Relaxed surfaces of ScZr4N4 (I4/m)

Miller indices refer to the conventional cell with roughly a = 7.3 Å, c = 4.6 Å. A slab's termination, or an adsorbate's site, needn't be the most stable one. Unless it was free, the lattice is the bulk crystal's, which may come from another functional.

A (310) slab (20 N, 5 Sc and 20 Zr atoms), relaxed in r2SCAN:
45
Lattice="4.5703 0 0 2.2851 11.488 0 0 0 24.4075" pbc="T T F"
N 4.57 0.003 7.53
N 4.57 4.591 7.549
N 2.285 6.902 7.578
Zr 2.285 9.186 7.649
N 4.57 9.187 7.553
Sc 4.57 2.277 7.652
Zr 2.285 4.738 7.684
Zr 4.57 11.339 7.734
Zr 4.57 6.955 7.769
Zr 4.57 4.562 9.82
Zr 4.57 0.078 9.879
N 4.57 2.296 9.866
N 2.285 4.591 9.909
N 4.57 6.922 9.915
Sc 4.57 9.183 9.931
N 4.57 11.482 9.884
Zr 2.285 2.345 9.989
Zr 2.285 6.793 9.967
Zr 4.57 11.44 12.062
N 4.57 0.007 12.21
Zr 4.57 2.197 12.228
N 2.285 2.289 12.19
Sc 2.285 4.595 12.204
N 2.285 6.901 12.217
Zr 4.57 6.994 12.179
N 4.57 9.184 12.198
Zr 2.285 9.238 12.345
Zr 2.285 2.397 14.44
Zr 2.285 6.846 14.418
Sc 4.57 0.008 14.476
N 4.57 2.269 14.493
N 2.285 4.599 14.498
N 4.57 6.894 14.541
Zr 4.57 9.112 14.529
N 2.285 9.196 14.523
Zr 4.57 4.628 14.588
Zr 4.57 2.235 16.638
Zr 2.285 4.452 16.723
Zr 2.285 9.339 16.674
Zr 2.285 0.004 16.758
N 2.285 2.288 16.829
Sc 4.57 6.913 16.756
N 4.57 0.004 16.854
N 4.57 4.6 16.858
N 4.57 9.188 16.877

A (100) slab (24 N, 6 Sc and 24 Zr atoms), relaxed in r2SCAN:
54
Lattice="4.5703 0 0 0 14.5313 0 0 0 25.8985" pbc="T T F"
Sc 0 14.27 7.592
N 0 12.286 8.205
N 0 4.853 8.257
Zr 2.285 4.849 8.369
Zr 2.285 12.242 8.473
Zr 0 2.79 8.882
N 2.285 10.146 8.917
N 2.285 2.907 9.008
Zr 0 10.186 9.008
N 0 0.674 9.613
N 0 8.059 9.649
Zr 2.285 0.769 9.715
Zr 2.285 8.161 9.768
Zr 0 5.974 10.192
N 2.285 5.776 10.282
Zr 0 13.135 10.416
N 2.285 13.036 10.472
Sc 2.285 3.592 11.168
Sc 2.285 10.905 11.21
N 2.285 8.717 11.847
Zr 0 1.352 11.913
N 2.285 1.451 11.867
Zr 0 8.65 11.94
Zr 2.285 6.447 12.389
N 0 6.54 12.529
Zr 2.285 13.724 12.526
N 0 13.809 12.641
N 2.285 4.355 13.257
Zr 0 4.44 13.372
N 2.285 11.625 13.37
Zr 0 11.717 13.51
N 0 2.182 14.031
Zr 2.285 2.281 13.986
Zr 2.285 9.514 13.959
N 0 9.447 14.051
Sc 0 0.041 14.73
Sc 0 7.259 14.688
N 0 5.128 15.426
Zr 2.285 5.029 15.482
N 0 12.389 15.617
Zr 2.285 12.191 15.707
Zr 0 10.003 16.13
Zr 0 2.864 16.184
N 2.285 10.105 16.249
N 2.285 2.959 16.285
N 0 0.726 16.89
Zr 2.285 7.979 16.891
Zr 2.285 0.843 17.017
N 0 8.018 16.981
Zr 0 5.922 17.425
Zr 0 13.315 17.53
N 2.285 13.311 17.642
N 2.285 5.878 17.693
Sc 2.285 3.894 18.307

A (100) slab (12 N, 3 Sc and 12 Zr atoms), relaxed in r2SCAN with the first 9 atoms held:
27
Lattice="4.5703 0 0 0 7.2657 0 0 0 25.1777" pbc="T T F"
N 2.285 1.463 11.133
Zr 0 1.365 11.218
Zr 2.285 6.46 11.777
N 0 6.545 11.875
N 2.285 4.354 12.582
Zr 0 4.438 12.68
Zr 2.285 2.268 13.239
N 0 2.17 13.324
Sc 0 0 14.045
N 0 4.864 7.588
Zr 2.285 4.86 7.701
Zr 0 2.807 8.232
N 2.285 2.868 8.234
N 0 0.743 8.958
Zr 2.285 0.827 9.081
Zr 0 5.938 9.549
N 2.285 5.783 9.637
Sc 2.285 3.639 10.471
Zr 2.285 5.007 14.791
N 0 5.089 14.753
Zr 0 2.764 15.479
N 2.285 2.914 15.581
N 0 0.694 16.22
Zr 2.285 0.679 16.261
Zr 0 5.885 16.742
N 2.285 5.842 17.012
Sc 2.285 3.84 17.574

A (110) slab (12 N, 3 Sc and 12 Zr atoms), relaxed in r2SCAN with the first 9 atoms held:
27
Lattice="4.5703 0 0 2.2851 5.1376 0 0 0 29.388" pbc="T T F"
N 4.57 2.044 12.638
Zr 2.285 2.173 12.647
N 2.285 4.113 13.657
Zr 4.57 4.104 13.786
Zr 4.57 1.034 14.577
N 2.285 1.025 14.706
Zr 2.285 2.964 15.716
N 4.57 3.094 15.726
Sc 2.285 0 16.75
N 2.285 2.242 7.509
Zr 4.57 2.233 7.622
N 4.57 4.061 8.55
Zr 2.285 4.095 8.673
Zr 2.285 1.023 9.354
N 4.57 1.063 9.493
Zr 4.57 2.954 10.606
N 2.285 3.107 10.563
Sc 4.57 0.019 11.586
N 2.285 2.068 17.765
Zr 4.57 2.149 17.787
N 4.57 4.126 18.767
Zr 2.285 4.177 18.838
Zr 2.285 1.121 19.763
N 4.57 1.053 19.918
Zr 4.57 3.108 20.687
N 2.285 3.121 20.866
Sc 2.285 4.965 21.757

A (110) slab (24 N, 6 Sc and 24 Zr atoms), relaxed in r2SCAN:
54
Lattice="4.5703 0 0 0 10.2752 0 0 0 30.4128" pbc="T T F"
Sc 0 0.277 7.629
N 0 2.118 8.515
Zr 0 7.31 8.607
N 2.285 7.305 8.555
Zr 2.285 2.111 8.726
N 0 9.226 9.469
N 2.285 4.063 9.593
Zr 2.285 9.258 9.597
Zr 0 4.02 9.702
Zr 2.285 6.137 10.36
Zr 0 0.992 10.55
N 0 6.187 10.478
N 2.285 1.036 10.657
N 0 3.123 11.637
Zr 0 8.118 11.576
N 2.285 8.202 11.574
Zr 2.285 2.971 11.665
Sc 0 5.157 12.626
Sc 2.285 10.267 12.619
N 0 7.188 13.643
N 2.285 2.044 13.684
Zr 0 2.168 13.688
Zr 2.285 7.308 13.661
N 0 4.124 14.687
N 2.285 9.241 14.681
Zr 2.285 4.114 14.814
Zr 0 9.226 14.809
Zr 2.285 1.024 15.599
Zr 0 6.187 15.603
N 0 1.014 15.726
N 2.285 6.172 15.731
Zr 0 2.969 16.725
N 2.285 3.093 16.729
Zr 2.285 8.105 16.751
N 0 8.225 16.769
Sc 2.285 5.146 17.794
Sc 0 10.256 17.787
Zr 2.285 2.166 18.748
N 0 2.015 18.776
N 2.285 7.21 18.839
Zr 0 7.294 18.837
N 2.285 4.101 19.756
Zr 0 4.146 19.863
N 0 9.226 19.935
Zr 2.285 9.276 20.052
Zr 0 1.118 20.71
N 2.285 1.075 20.82
Zr 2.285 6.155 20.816
N 0 6.187 20.944
Zr 2.285 3.027 21.687
Zr 0 8.103 21.805
N 0 3.02 21.898
N 2.285 8.108 21.858
Sc 0 4.861 22.784

A (411) slab (28 N, 7 Sc and 28 Zr atoms), relaxed in r2SCAN:
63
Lattice="8.5669 0 0 -0.5762 8.5642 0 0 0 26.0774" pbc="T T F"
Zr 1.224 5.292 7.652
N 2.349 7.042 7.706
Zr 4.104 0.27 7.96
N 5.378 2.331 8.035
Sc 6.725 4.116 8.149
N 7.924 6.125 8.223
N 2.447 1.385 8.614
Zr 0.628 8.06 8.591
Zr 3.622 3.197 8.781
Zr 6.339 7.249 9.225
N 7.98 0.558 9.315
Zr 0.65 2.399 9.468
N 1.869 4.486 9.529
Sc 3.141 6.37 9.705
N 4.337 8.262 9.831
Zr 6.151 1.673 9.899
N 7.341 3.575 10.185
Zr -0.031 5.44 10.397
Zr 3.149 0.908 10.828
N 4.298 2.777 10.886
Zr 5.525 4.626 11.163
N 6.747 6.632 11.253
Sc -0.554 8.56 11.453
N 1.218 1.942 11.562
Zr 2.438 3.949 11.595
N 3.71 5.798 11.866
Zr 4.858 7.663 11.991
Zr 8.032 3.096 12.415
N 0.635 4.952 12.557
Zr 1.879 6.835 12.803
N 3.688 0.277 12.9
Sc 4.91 2.193 13.039
N 6.132 4.109 13.177
Zr 7.364 6.115 13.275
N 0.042 7.998 13.521
Zr 1.788 1.29 13.662
Zr 4.385 5.287 14.086
N 5.534 7.152 14.212
Zr 7.381 0.437 14.482
N 0.034 2.443 14.516
Sc 1.23 4.39 14.625
N 2.496 6.318 14.825
Zr 3.718 8.323 14.914
N 5.521 1.609 15.191
Zr 6.67 3.478 15.249
Zr 0.707 7.51 15.681
N 2.478 0.811 15.893
Zr 3.668 2.712 16.178
N 4.906 4.688 16.247
Sc 6.102 6.58 16.372
N 7.375 8.464 16.548
Zr 0.602 1.986 16.609
N 1.839 3.827 16.762
Zr 2.904 5.701 16.853
Zr 6.197 1.188 17.297
N 7.372 3 17.464
Zr 0.048 4.89 17.486
Sc 3.094 0.27 17.928
N 1.319 6.825 17.855
N 4.442 2.054 18.043
Zr 5.715 4.116 18.117
N 6.894 5.908 18.372
Zr 8.019 7.657 18.426

A (301) slab (20 N, 5 Sc and 20 Zr atoms), relaxed in r2SCAN with the first 18 atoms held:
45
Lattice="7.2657 0 0 3.6328 7.7585 0 0 0 26.4163" pbc="T T F"
Zr 8.071 7.119 11.204
N 5.096 4.376 11.501
Zr 2.268 1.642 11.78
N 10.178 6.742 11.916
Sc 7.266 4.038 12.138
N 4.354 1.334 12.361
Zr 4.998 6.435 12.496
N 2.17 3.701 12.775
Zr 6.46 0.957 13.072
Zr 4.438 3.399 13.344
N 1.463 0.656 13.641
Zr 9.533 5.68 13.92
N 6.545 3.022 14.056
Sc 3.633 0.318 14.278
N 4.354 5.373 14.501
Zr 1.365 2.714 14.636
N 9.436 7.739 14.915
Zr 6.46 4.996 15.212
Zr 5.992 1.469 7.76
N 0.673 1.096 8.255
N 5.983 3.334 8.602
Zr 2.758 0.759 8.854
Zr 8.08 3.093 9.232
N 5.135 0.418 9.333
Zr 5.92 5.23 9.675
N 2.886 2.686 9.787
Sc 3.632 7.655 9.973
N 7.967 5.039 10.262
Zr 4.941 2.415 10.404
N 5.819 7.412 10.593
Zr 2.814 4.655 10.918
Zr 4.473 7.44 15.512
N 8.708 4.695 15.85
Zr 5.901 1.952 15.983
N 6.559 7.069 16.13
Sc 3.621 4.442 16.449
N 7.988 1.631 16.666
Zr 8.619 6.819 16.68
N 5.764 3.974 17.04
Zr 2.914 1.213 17.296
Zr 8.192 3.527 17.65
N 5.047 0.94 17.937
N 2.997 3.229 18.149
Sc 7.074 0.605 18.451
Zr 5.005 2.97 18.659

A (121) slab (16 N, 4 Sc and 16 Zr atoms), relaxed in r2SCAN with the first 13 atoms held:
36
Lattice="5.6229 0 0 2.786 8.1012 0 0 0 25.5575" pbc="T T F"
N 2.794 1.61 11.465
N 5.613 3.221 11.467
N 5.582 6.465 11.477
N 2.778 8.076 11.48
Zr 0.913 1.674 12.707
Zr 6.423 4.87 12.832
Sc 3.715 6.457 12.796
Zr 6.629 8.045 12.761
Zr 3.731 3.14 12.886
N 4.654 1.593 14.125
N 1.85 3.203 14.128
N 4.651 4.839 14.113
N 7.47 6.45 14.116
Sc 8.333 7.963 7.623
Zr 5.69 6.439 7.672
Zr 2.832 4.805 7.765
N 6.596 4.867 8.841
N 3.759 6.47 8.813
N 6.574 8.034 8.844
N 3.614 3.289 8.967
Zr 4.507 1.673 10.104
Sc 1.802 3.203 10.105
Zr 4.789 4.822 10.081
Zr 7.527 6.509 10.164
Zr 4.669 7.99 10.18
Sc 2.835 1.586 15.443
Zr 2.805 4.943 15.367
Zr 5.411 0.018 15.482
Zr 5.791 3.184 15.535
Zr 5.509 6.374 15.477
N 1.032 1.521 16.641
N 6.628 4.892 16.686
N 3.615 6.509 16.786
N 6.418 7.996 16.792
Zr 1.783 0.04 17.794
Zr 7.404 6.359 17.86

A (120) slab (28 N, 7 Sc and 28 Zr atoms), relaxed in r2SCAN with the first 36 atoms held:
63
Lattice="4.5703 0 0 0 16.2465 0 0 0 26.3916" pbc="T T F"
Zr 2.285 1.668 10.649
N 0 4.88 10.749
Zr 2.285 14.512 10.715
N 0 1.619 10.768
N 0 8.114 10.753
Zr 2.285 8.233 10.802
Sc 2.285 11.373 10.759
N 0 14.631 10.765
Zr 2.285 4.831 10.869
Zr 0 3.139 12.34
Zr 0 6.542 12.273
Sc 0 0 12.383
N 2.285 3.259 12.39
N 2.285 6.493 12.393
N 2.285 9.754 12.374
N 2.285 12.988 12.377
Zr 0 13.107 12.427
Zr 0 9.704 12.494
Zr 2.285 11.416 13.898
N 0 1.615 14.002
Sc 2.285 4.874 14.008
Zr 2.285 8.013 13.965
N 0 8.133 14.014
N 0 11.366 14.018
N 0 14.628 13.999
Zr 2.285 1.735 14.052
Zr 2.285 14.578 14.118
Zr 0 0.043 15.523
N 2.285 3.255 15.623
N 2.285 6.489 15.627
Sc 0 9.748 15.633
Zr 0 12.887 15.589
N 2.285 13.007 15.639
N 2.285 16.24 15.642
Zr 0 3.206 15.743
Zr 0 6.609 15.676
N 0 11.23 7.629
N 0 14.779 7.577
Zr 2.285 11.277 7.737
Zr 2.285 14.75 7.688
Zr 0 13.043 8.931
N 2.285 12.98 9.049
Zr 0 9.676 9.122
N 2.285 16.2 9.13
Sc 0 6.532 9.242
N 2.285 9.812 9.155
Zr 0 3.298 9.312
N 2.285 3.307 9.253
Zr 0 16.166 9.282
Zr 2.285 1.637 17.101
Sc 2.285 14.614 17.147
Zr 2.285 4.889 17.218
N 0 11.327 17.233
N 0 1.567 17.284
N 0 8.142 17.347
Zr 2.285 11.443 17.259
N 0 4.858 17.355
Zr 2.285 8.094 17.431
Sc 0 3.002 18.728
Zr 0 6.43 18.738
Zr 0 9.869 18.65
N 2.285 6.434 18.811
N 2.285 9.903 18.759

A (201) slab (32 N, 8 Sc and 32 Zr atoms), relaxed in r2SCAN with the first 31 atoms held:
72
Lattice="7.2657 0 0 0 11.6765 0 0 0 27.958" pbc="T T F"
N 1.463 4.498 11.699
Zr 4.998 10.389 11.766
Zr 5.901 1.759 11.926
N 2.17 7.65 11.993
Zr 6.46 4.899 12.204
N 2.912 10.798 12.28
Sc 0 8.099 12.557
N 4.354 5.4 12.834
Zr 0.806 11.299 12.91
N 5.096 8.547 13.121
Zr 1.365 2.762 13.188
Zr 2.268 5.809 13.348
N 5.803 0.023 13.415
Zr 2.827 8.948 13.626
N 6.545 3.171 13.702
Sc 3.633 0.472 13.979
Zr 4.438 3.672 14.332
N 0.721 9.449 14.256
N 1.463 0.92 14.543
Zr 4.998 6.811 14.61
N 2.17 4.073 14.837
Zr 5.901 9.858 14.77
Zr 6.46 1.321 15.048
N 2.912 7.22 15.124
Sc 0 4.521 15.401
N 4.354 1.822 15.678
Zr 0.806 7.721 15.754
N 5.096 4.97 15.965
Zr 1.365 10.861 16.032
Zr 2.268 2.231 16.192
N 5.803 8.122 16.259
Zr 1.355 9.865 7.742
N 6.624 10.237 8.207
Sc 3.445 7.593 8.4
Zr 4.548 10.605 8.641
N 1.409 8.025 8.842
Zr 4.973 2.372 9.102
N 2.128 11.15 9.137
Zr 6.535 8.411 9.421
N 2.986 2.715 9.63
Sc 7.238 0.048 9.669
N 4.351 8.929 9.973
Zr 0.915 3.126 10.08
N 5.065 0.474 10.198
Zr 1.351 6.424 10.422
N 5.76 3.563 10.583
Zr 2.265 9.378 10.579
Zr 2.84 0.785 10.694
N 6.561 6.771 10.933
Sc 3.632 4.157 11.089
N 0.74 1.392 11.378
Zr 4.473 7.247 11.464
Zr 2.815 5.356 16.489
N 6.528 11.232 16.586
Sc 3.637 8.476 16.829
N 0.702 5.856 17.049
Zr 4.437 0.158 17.278
Zr 4.951 3.258 17.409
N 1.504 9.051 17.37
Zr 5.912 6.156 17.598
N 2.189 0.451 17.75
Zr 6.348 9.478 17.871
N 2.887 3.65 17.962
Sc 0.013 0.866 18.33
N 4.283 9.887 18.326
Zr 0.807 4.144 18.424
Zr 2.301 10.23 18.849
N 5.14 1.507 18.862
N 5.985 4.511 19.021
Zr 2.762 1.95 19.242
N 0.678 2.381 19.769
Zr 5.996 2.849 20.197

A (310) slab (16 N, 4 Sc and 16 Zr atoms), relaxed in RPBE:
36
Lattice="4.6048 0 0 2.3024 11.58 0 0 0 22.1786" pbc="T T F"
N 4.605 4.626 7.54
N 2.302 6.963 7.575
N 4.605 9.267 7.559
N 2.302 11.578 7.554
Sc 4.605 2.281 7.667
Zr 2.302 4.789 7.68
Zr 2.302 9.259 7.665
Zr 4.605 7.018 7.77
Zr 4.605 11.415 7.766
Zr 4.605 4.595 9.814
Zr 4.605 0.076 9.934
N 4.605 2.313 9.869
N 2.302 4.635 9.894
N 4.605 6.956 9.913
N 4.605 11.577 9.92
Zr 2.302 2.36 10.033
Zr 2.302 6.856 9.993
Sc 4.605 9.254 9.99
Zr 4.605 11.536 12.146
Zr 4.605 2.24 12.244
Sc 2.302 4.642 12.189
Zr 4.605 7.04 12.185
N 4.605 0.003 12.31
N 2.302 2.319 12.258
N 2.302 6.94 12.266
N 4.605 9.261 12.285
Zr 2.302 9.301 12.365
Zr 2.302 2.481 14.413
Zr 2.302 6.878 14.409
Sc 4.605 0.035 14.512
Zr 4.605 4.637 14.514
Zr 4.605 9.107 14.499
N 4.605 2.318 14.624
N 2.302 4.629 14.62
N 4.605 6.933 14.604
N 2.302 9.27 14.638

A (310) slab with H added as an adsorbate (1 H, 32 N, 8 Sc and 32 Zr atoms), relaxed in RPBE with the first 36 atoms held:
73
Lattice="9.2095 0 0 2.3024 11.58 0 0 0 22.1786" pbc="T T F"
N 4.605 4.626 6.29
N 9.21 4.626 6.29
N 2.302 6.963 6.325
N 6.907 6.963 6.325
N 4.605 9.267 6.309
N 9.21 9.267 6.309
N 2.302 11.578 6.304
N 6.907 11.578 6.304
Sc 4.605 2.281 6.417
Sc 9.21 2.281 6.417
Zr 2.302 4.789 6.43
Zr 6.907 4.789 6.43
Zr 2.302 9.259 6.415
Zr 6.907 9.259 6.415
Zr 4.605 7.018 6.52
Zr 9.21 7.018 6.52
Zr 4.605 11.415 6.516
Zr 9.21 11.415 6.516
N 4.605 2.313 8.619
N 9.21 2.313 8.619
N 2.302 4.635 8.644
Zr 4.605 4.595 8.564
N 6.907 4.635 8.644
Zr 9.21 4.595 8.564
Zr 4.605 0.076 8.684
Zr 9.21 0.076 8.684
Zr 2.302 6.856 8.743
Zr 6.907 6.856 8.743
N 4.605 6.956 8.663
N 9.21 6.956 8.663
Sc 4.605 9.254 8.74
Sc 9.21 9.254 8.74
N 4.605 11.577 8.67
N 9.21 11.577 8.67
Zr 2.302 2.36 8.783
Zr 6.907 2.36 8.783
Sc 2.301 4.642 10.939
Sc 6.909 4.641 10.937
Zr 4.605 7.041 10.935
Zr 9.21 7.041 10.934
Zr 4.605 11.536 10.894
Zr 9.21 11.541 10.88
Zr 4.604 2.242 10.992
Zr 9.21 2.243 10.992
N 2.302 2.323 11.006
N 6.907 2.323 11.002
N 2.303 6.936 11.019
N 6.907 6.936 11.02
N 4.605 9.26 11.029
N 9.21 9.259 11.031
N 0.001 0.002 11.057
N 4.603 0.002 11.057
Zr 2.303 9.298 11.115
Zr 6.907 9.298 11.114
Sc 0.028 0.031 13.248
Sc 4.576 0.03 13.247
H 6.913 0.021 13.173
Zr 2.302 2.473 13.162
Zr 6.908 2.492 13.16
Zr 2.306 6.88 13.161
Zr 6.904 6.878 13.16
Zr 4.605 9.113 13.245
Zr 9.21 9.093 13.241
Zr 4.601 4.629 13.273
Zr 9.213 4.632 13.276
N 4.609 2.323 13.376
N 9.206 2.324 13.376
N 2.303 4.63 13.372
N 6.907 4.63 13.368
N 4.604 6.933 13.356
N 9.21 6.932 13.357
N 2.298 9.275 13.388
N 6.91 9.275 13.388

A (310) slab with N added as an adsorbate (33 N, 8 Sc and 32 Zr atoms), relaxed in RPBE with the first 36 atoms held:
73
Lattice="9.2095 0 0 2.3024 11.58 0 0 0 22.1786" pbc="T T F"
N 4.605 4.626 6.29
N 9.21 4.626 6.29
N 2.302 6.963 6.325
N 6.907 6.963 6.325
N 4.605 9.267 6.309
N 9.21 9.267 6.309
N 2.302 11.578 6.304
N 6.907 11.578 6.304
Sc 4.605 2.281 6.417
Sc 9.21 2.281 6.417
Zr 2.302 4.789 6.43
Zr 6.907 4.789 6.43
Zr 2.302 9.259 6.415
Zr 6.907 9.259 6.415
Zr 4.605 7.018 6.52
Zr 9.21 7.018 6.52
Zr 4.605 11.415 6.516
Zr 9.21 11.415 6.516
N 4.605 2.313 8.619
N 9.21 2.313 8.619
N 2.302 4.635 8.644
Zr 4.605 4.595 8.564
N 6.907 4.635 8.644
Zr 9.21 4.595 8.564
Zr 4.605 0.076 8.684
Zr 9.21 0.076 8.684
Zr 2.302 6.856 8.743
Zr 6.907 6.856 8.743
N 4.605 6.956 8.663
N 9.21 6.956 8.663
Sc 4.605 9.254 8.74
Sc 9.21 9.254 8.74
N 4.605 11.577 8.67
N 9.21 11.577 8.67
Zr 2.302 2.36 8.783
Zr 6.907 2.36 8.783
Sc 2.298 4.646 10.944
Sc 6.912 4.644 10.943
Zr 4.607 7.037 10.94
Zr 9.207 7.031 10.927
Zr 4.606 11.537 10.892
Zr 9.209 11.547 10.942
Zr 4.589 2.245 10.982
Zr 9.225 2.243 10.981
N 2.301 2.315 11.021
N 6.908 2.313 11.011
N 2.299 6.939 11.022
N 6.91 6.938 11.021
N 4.605 9.266 11.041
N 9.21 9.271 11.024
N 4.613 0.002 11.058
N 9.201 0.002 11.057
Zr 2.314 9.288 11.101
Zr 6.895 9.288 11.103
Zr 6.909 2.389 13.147
Zr 2.301 2.479 13.17
Zr 2.283 6.886 13.163
Zr 6.926 6.889 13.164
Zr 4.604 9.105 13.249
Zr 9.21 9.21 13.209
Sc 4.732 0.03 13.258
N 6.907 0.006 13.289
Sc 9.082 0.029 13.258
Zr 4.623 4.63 13.253
Zr 9.191 4.638 13.265
N 4.6 2.324 13.364
N 9.216 2.319 13.363
N 2.299 4.625 13.354
N 6.911 4.626 13.361
N 4.607 6.935 13.368
N 9.206 6.937 13.384
N 2.313 9.271 13.368
N 6.895 9.275 13.37

A (001) slab (16 N, 4 Sc and 16 Zr atoms), relaxed in RPBE:
36
Lattice="7.3239 0 0 0 7.3239 0 0 0 21.9071" pbc="T T F"
N 5.123 0.742 7.46
N 0.742 2.201 7.46
N 6.582 5.123 7.46
N 2.201 6.582 7.46
Sc 0 0 7.559
Zr 2.818 1.351 7.611
Zr 5.972 2.818 7.611
Zr 1.351 4.506 7.611
Zr 4.506 5.972 7.611
Zr 5.059 0.791 9.837
N 2.935 1.471 9.77
Zr 0.791 2.265 9.837
N 5.852 2.935 9.77
Sc 3.662 3.662 9.797
N 1.471 4.388 9.77
Zr 6.533 5.059 9.837
N 4.388 5.852 9.77
Zr 2.265 6.533 9.837
Sc 0 0 12.111
N 5.133 0.727 12.137
Zr 2.871 1.397 12.07
N 0.727 2.19 12.137
Zr 5.927 2.871 12.07
Zr 1.397 4.453 12.07
N 6.597 5.133 12.137
Zr 4.453 5.927 12.07
N 2.19 6.597 12.137
Zr 5.013 0.844 14.296
Zr 0.844 2.31 14.296
Sc 3.662 3.662 14.348
Zr 6.48 5.013 14.296
Zr 2.31 6.48 14.296
N 2.92 1.461 14.447
N 5.863 2.92 14.447
N 1.461 4.404 14.447
N 4.404 5.863 14.447

A (001) slab with H added as an adsorbate (1 H, 16 N, 4 Sc and 16 Zr atoms), relaxed in RPBE with the first 18 atoms held:
37
Lattice="7.3239 0 0 0 7.3239 0 0 0 21.9071" pbc="T T F"
N 5.123 0.742 6.21
N 0.742 2.201 6.21
N 6.582 5.123 6.21
N 2.201 6.582 6.21
Sc 0 0 6.309
Zr 2.818 1.351 6.361
Zr 5.972 2.818 6.361
Zr 1.351 4.506 6.361
Zr 4.506 5.972 6.361
N 2.935 1.471 8.52
N 5.852 2.935 8.52
Sc 3.662 3.662 8.547
N 1.471 4.388 8.52
N 4.388 5.852 8.52
Zr 5.059 0.791 8.587
Zr 0.791 2.265 8.587
Zr 6.533 5.059 8.587
Zr 2.265 6.533 8.587
Sc 0 0 10.833
Zr 2.872 1.396 10.822
Zr 5.928 2.872 10.822
Zr 1.396 4.452 10.822
Zr 4.452 5.928 10.822
N 5.14 0.724 10.881
N 0.724 2.185 10.881
N 6.6 5.14 10.881
N 2.184 6.6 10.881
H 0.002 0.001 12.977
Zr 5.002 0.841 13.051
Zr 0.841 2.321 13.051
Sc 3.661 3.662 13.105
Zr 6.483 5.003 13.051
Zr 2.32 6.483 13.051
N 2.922 1.463 13.205
N 5.86 2.923 13.206
N 1.463 4.402 13.205
N 4.402 5.86 13.205

A (001) slab with N added as an adsorbate (17 N, 4 Sc and 16 Zr atoms), relaxed in RPBE with the first 18 atoms held:
37
Lattice="7.3239 0 0 0 7.3239 0 0 0 21.9071" pbc="T T F"
N 5.123 0.742 6.21
N 0.742 2.201 6.21
N 6.582 5.123 6.21
N 2.201 6.582 6.21
Sc 0 0 6.309
Zr 2.818 1.351 6.361
Zr 5.972 2.818 6.361
Zr 1.351 4.506 6.361
Zr 4.506 5.972 6.361
N 2.935 1.471 8.52
N 5.852 2.935 8.52
Sc 3.662 3.662 8.547
N 1.471 4.388 8.52
N 4.388 5.852 8.52
Zr 5.059 0.791 8.587
Zr 0.791 2.265 8.587
Zr 6.533 5.059 8.587
Zr 2.265 6.533 8.587
Zr 2.885 1.403 10.815
Zr 5.921 2.885 10.815
Zr 1.403 4.438 10.815
Zr 4.438 5.921 10.815
Sc 0 0 10.903
N 5.142 0.729 10.899
N 0.729 2.182 10.899
N 6.595 5.141 10.899
N 2.182 6.595 10.899
Zr 5.113 0.785 13.037
Zr 0.786 2.211 13.037
Zr 6.538 5.113 13.038
Zr 2.211 6.538 13.037
Sc 3.662 3.662 13.131
N 0 0 13.15
N 2.932 1.468 13.198
N 5.856 2.932 13.198
N 1.468 4.392 13.198
N 4.392 5.856 13.198
